Relaxed structures: Fm-3m Ir(111) on Fd-3m Ge(111)

7 cells of Ir(111) on 3 of Ge(111), with [12-3] along [1-21]; the film is strained by −3.4% and −3.4% in the plane and +1.8% along its normal. The learned potential PET-MAD placed the film on the substrate, for up to three pairs of terminations. DFT then relaxed up to 6 Å on each side of the interface, with the rest of the substrate held and the rest of the film rigid, and the same atoms of each slab alone.

The interface (Ge42H3Ir42), relaxed in r2SCAN+rVV10:
87
Lattice="0 6.9296 0 -6.0012 -3.4648 0 0 0 50.4" pbc="T T F"
H -5.991 1.156 7.468
H -1.99 1.156 7.468
H -3.99 4.621 7.468
Ge -5.992 1.157 9.01
Ge -1.992 1.157 9.01
Ge -3.992 4.622 9.01
Ge -5.993 -1.153 9.789
Ge -3.993 2.312 9.789
Ge -1.992 5.776 9.789
Ge -5.994 -1.154 12.234
Ge -3.993 2.311 12.234
Ge -1.993 5.775 12.234
Ge -3.994 0.001 13.056
Ge -5.994 3.465 13.056
Ge -1.993 3.465 13.056
Ge -4.001 0 15.505
Ge 0 0 15.505
Ge -2 3.465 15.505
Ge -4.001 -2.31 16.322
Ge -2 1.155 16.322
Ge 0 4.62 16.322
Ge -4.001 -2.31 18.772
Ge -2 1.155 18.772
Ge 0 4.62 18.772
Ge -2 -1.155 19.588
Ge -4.001 2.31 19.588
Ge 0 2.31 19.588
Ge -2 -1.155 22.038
Ge -4.001 2.31 22.038
Ge 0 2.31 22.038
Ge -4.001 0 22.855
Ge 0 0 22.855
Ge -2 3.465 22.855
Ge -3.999 -0.003 25.304
Ge -0.016 0.005 25.305
Ge -2 3.48 25.303
Ge -5.983 1.158 26.12
Ge -2.015 1.183 26.122
Ge -4.017 4.606 26.119
Ge -4.025 -2.296 28.585
Ge -6 1.15 28.588
Ge -1.995 1.186 28.593
Ge -2.007 -1.14 29.328
Ge -4.012 2.327 29.627
Ge -0.001 2.324 29.606
Ir -2.009 -1.131 31.743
Ir -4.581 -0.641 31.782
Ir -0.302 0.848 31.777
Ir -2.863 1.332 31.772
Ir -5.448 1.842 31.779
Ir -1.152 3.33 31.784
Ir -3.716 3.826 31.777
Ir -3.438 -1.625 34.016
Ir -1.722 0.355 34.013
Ir -4.294 0.848 34.012
Ir -0.007 2.335 34.008
Ir -2.579 2.829 34.014
Ir -5.152 3.325 34.014
Ir -0.865 4.81 34.013
Ir -4.869 -2.127 36.262
Ir -3.148 -0.143 36.26
Ir -5.716 0.35 36.262
Ir -1.436 1.843 36.263
Ir -4.006 2.332 36.269
Ir -2.292 4.314 36.258
Ir -0.578 6.291 36.258
Ir -2.006 -1.129 38.517
Ir -4.578 -0.634 38.517
Ir -0.291 0.851 38.517
Ir -2.863 1.346 38.517
Ir -5.435 1.841 38.517
Ir -1.148 3.325 38.517
Ir -3.72 3.82 38.517
Ir -3.431 -1.626 40.753
Ir -1.716 0.354 40.753
Ir -4.288 0.849 40.753
Ir -0.002 2.334 40.753
Ir -2.574 2.829 40.753
Ir -5.146 3.324 40.753
Ir -0.859 4.809 40.753
Ir -4.859 -2.12 42.966
Ir -3.144 -0.141 42.966
Ir -5.716 0.354 42.966
Ir -1.429 1.839 42.966
Ir -4.002 2.334 42.966
Ir -2.287 4.314 42.966
Ir -0.572 6.294 42.966

The strained slab of Fm-3m Ir(111) alone (Ir42), relaxed in r2SCAN+rVV10:
42
Lattice="0 6.9296 0 -6.0012 -3.4648 0 0 0 25.6" pbc="T T F"
Ir -2.014 -1.125 7.209
Ir -4.586 -0.63 7.21
Ir -0.299 0.855 7.209
Ir -2.871 1.35 7.209
Ir -5.443 1.845 7.209
Ir -1.156 3.33 7.209
Ir -3.728 3.825 7.209
Ir -3.443 -1.619 9.425
Ir -1.729 0.361 9.425
Ir -4.301 0.856 9.425
Ir -0.014 2.341 9.425
Ir -2.586 2.836 9.425
Ir -5.158 3.331 9.425
Ir -0.871 4.816 9.425
Ir -4.871 -2.12 11.672
Ir -3.157 -0.14 11.672
Ir -5.729 0.355 11.672
Ir -1.442 1.84 11.672
Ir -4.014 2.335 11.672
Ir -2.299 4.315 11.672
Ir -0.585 6.295 11.672
Ir -2.013 -1.124 13.93
Ir -4.585 -0.629 13.93
Ir -0.299 0.856 13.93
Ir -2.871 1.351 13.93
Ir -5.443 1.845 13.93
Ir -1.156 3.33 13.93
Ir -3.728 3.825 13.93
Ir -3.439 -1.621 16.165
Ir -1.724 0.359 16.165
Ir -4.296 0.854 16.165
Ir -0.009 2.339 16.165
Ir -2.581 2.834 16.165
Ir -5.153 3.329 16.165
Ir -0.867 4.814 16.165
Ir -4.867 -2.116 18.379
Ir -3.152 -0.136 18.379
Ir -5.724 0.359 18.379
Ir -1.437 1.844 18.379
Ir -4.009 2.339 18.379
Ir -2.295 4.319 18.379
Ir -0.58 6.299 18.379
